Relaxed point defects in TiZr2Si2 (P4/mbm)

Each is one defect in a periodic cell, named by the atoms that it adds and removes. Nearby atoms may have rearranged, and its site needn't be the most stable one. Unless it was free, the lattice is the bulk crystal's, which may come from another functional.

One Zr vacancy (Si24Ti12Zr23), relaxed in r2SCAN:
59
Lattice="-6.8704 6.8704 0 0 -6.8704 7.5309 13.7407 -6.8704 15.0618" pbc="T T T"
Zr -5.672 4.633 1.876
Si -2.56 0.875 3.749
Ti 0.006 0.007 3.754
Ti -3.428 3.441 3.754
Zr 1.202 -2.234 5.616
Zr -2.228 -1.192 5.649
Zr -4.628 1.208 5.649
Zr -1.186 2.249 5.638
Ti 0.006 -6.862 7.53
Si 0.862 -4.284 7.518
Ti -3.427 -3.429 7.53
Ti 3.429 -3.432 7.543
Si -0.848 -2.573 7.518
Si 6.003 -2.577 7.539
Si -4.294 -0.859 7.522
Ti 0.003 -0.006 7.543
Si -2.567 0.868 7.524
Si 0.858 2.568 7.539
Si 2.529 -0.907 7.586
Zr 2.236 -5.672 9.411
Zr -1.149 -4.584 9.414
Zr 5.67 -4.636 9.421
Zr -2.237 -1.199 9.411
Zr 4.628 -1.194 9.418
Zr 2.242 1.192 9.417
Si 2.529 -0.906 11.245
Si 2.576 -7.729 11.292
Si 4.297 -6.009 11.307
Si 0.871 -4.278 11.305
Si 7.728 -4.303 11.302
Ti 3.433 -3.432 11.298
Si -0.842 -2.564 11.305
Si 6.003 -2.578 11.302
Ti 0.004 -0.003 11.297
Si 4.28 0.845 11.309
Zr 4.622 -8.077 13.185
Zr 2.228 -5.684 13.185
Zr 9.111 -5.688 13.174
Zr 5.672 -4.634 13.196
Zr 1.202 -2.233 13.21
Zr 8.065 -2.241 13.18
Zr 4.618 -1.195 13.174
Si 9.448 -7.728 15.071
Ti 6.869 -6.87 15.071
Si 4.274 -6.031 15.053
Si 11.181 -5.994 15.071
Si 7.737 -4.297 15.06
Ti 3.436 -3.437 15.071
Si 6.009 -2.569 15.06
Zr 11.507 -8.055 16.945
Zr 9.121 -5.669 16.945
Zr 5.659 -4.647 16.94
Zr 8.066 -9.11 16.951
Ti 10.306 -10.308 18.822
Si 12.879 -9.443 18.819
Si 9.448 -7.728 18.83
Ti 6.868 -6.87 18.822
Si 7.733 -4.297 18.819
Zr 12.551 -11.495 20.702

One Ti vacancy (Si24Ti11Zr24, net moment 3.2 μB), relaxed in r2SCAN:
59
Lattice="-6.8704 6.8704 0 0 -6.8704 7.5309 13.7407 -6.8704 15.0618" pbc="T T T"
Ti -3.435 3.435 0
Zr -5.692 4.651 1.869
Si 2.57 -0.871 3.764
Si -2.578 0.866 3.771
Si -6.004 2.579 3.759
Ti -3.438 3.43 3.752
Ti -0.002 -0.002 3.879
Zr 1.197 -2.24 5.649
Zr -2.237 -1.202 5.65
Zr -4.647 1.184 5.658
Zr -1.203 2.239 5.656
Si 0.88 -4.251 7.534
Ti 3.434 -3.442 7.536
Si -0.85 -2.572 7.534
Si 6.006 -2.577 7.531
Si -4.246 -0.882 7.533
Si 2.575 -0.862 7.533
Ti 0.005 0.004 7.525
Si -2.57 0.853 7.534
Zr 2.223 -5.689 9.404
Zr -1.184 -4.649 9.404
Zr 5.672 -4.633 9.412
Zr 1.196 -2.236 9.42
Zr -2.231 -1.202 9.415
Zr 4.627 -1.193 9.411
Zr 2.24 1.197 9.414
Ti 6.87 -6.87 11.296
Si 4.287 -6.01 11.289
Si 0.867 -4.303 11.3
Si 7.735 -4.283 11.298
Ti 3.435 -3.435 11.296
Si -0.865 -2.587 11.294
Si 6.004 -2.568 11.293
Si 2.583 -0.86 11.303
Zr 4.63 -8.068 13.178
Zr 2.244 -5.677 13.181
Zr 9.102 -5.668 13.178
Zr 5.674 -4.634 13.173
Zr 1.198 -2.237 13.181
Zr 8.054 -2.221 13.189
Zr 4.647 -1.182 13.189
Si 9.441 -7.723 15.058
Ti 6.866 -6.875 15.068
Si 4.296 -6.008 15.06
Si 11.117 -5.988 15.06
Si 0.865 -4.294 15.061
Si 7.72 -4.298 15.059
Ti 3.436 -3.428 15.057
Si 5.991 -2.62 15.059
Zr 8.073 -9.109 16.937
Zr 11.518 -8.054 16.935
Zr 9.107 -5.669 16.942
Zr 5.673 -4.63 16.943
Ti 6.872 -6.868 18.714
Ti 10.308 -10.3 18.841
Si 12.874 -9.45 18.833
Si 9.448 -7.737 18.821
Si 4.301 -5.999 18.828
Zr 12.562 -11.521 20.724

One Si vacancy (Si23Ti12Zr24), relaxed in r2SCAN:
59
Lattice="-6.8704 6.8704 0 0 -6.8704 7.5309 13.7407 -6.8704 15.0618" pbc="T T T"
Zr -5.67 4.635 1.891
Si 2.572 -0.863 3.801
Ti -0.002 -0.005 3.775
Si -2.574 0.861 3.767
Ti -3.44 3.433 3.775
Zr 1.177 -2.258 5.64
Zr -2.242 -1.198 5.653
Zr -4.633 1.194 5.653
Zr -1.199 2.236 5.652
Ti 0.002 -6.868 7.535
Si 0.867 -4.282 7.535
Ti 3.424 -3.457 7.532
Ti -3.432 -3.434 7.535
Si -0.847 -2.568 7.535
Si 5.988 -2.572 7.529
Si -4.303 -0.868 7.535
Ti -0.021 -0.011 7.532
Si -2.578 0.858 7.533
Si 0.863 2.553 7.529
Zr 2.241 -5.676 9.421
Zr -1.195 -4.63 9.417
Zr 5.673 -4.633 9.409
Zr 1.175 -2.26 9.432
Zr -2.241 -1.194 9.421
Zr 4.638 -1.184 9.408
Zr 2.252 1.203 9.409
Si 4.304 -6.002 11.301
Si 0.867 -4.3 11.306
Si 7.738 -4.3 11.287
Ti 3.43 -3.437 11.299
Si -0.865 -2.569 11.306
Si 6.005 -2.567 11.287
Si 2.572 -0.863 11.266
Ti -0.002 -0.005 11.299
Zr 4.638 -8.053 13.185
Zr 2.253 -5.667 13.185
Zr 9.117 -5.673 13.171
Zr 5.678 -4.627 13.189
Zr 1.194 -2.241 13.18
Zr 8.068 -2.237 13.173
Zr 4.632 -1.189 13.171
Si 9.446 -7.73 15.056
Ti 6.876 -6.871 15.057
Si 4.277 -6.028 15.061
Si 11.173 -6.003 15.06
Si 7.739 -4.293 15.059
Ti 3.435 -3.43 15.056
Si 6.012 -2.566 15.059
Zr 8.062 -9.114 16.931
Zr 11.501 -8.061 16.941
Zr 9.115 -5.675 16.941
Zr 5.679 -4.627 16.931
Ti 10.305 -10.307 18.813
Si 12.878 -9.444 18.827
Si 9.441 -7.735 18.822
Ti 6.868 -6.871 18.813
Si 4.305 -6 18.821
Si 7.732 -4.298 18.826
Zr 12.547 -11.499 20.714
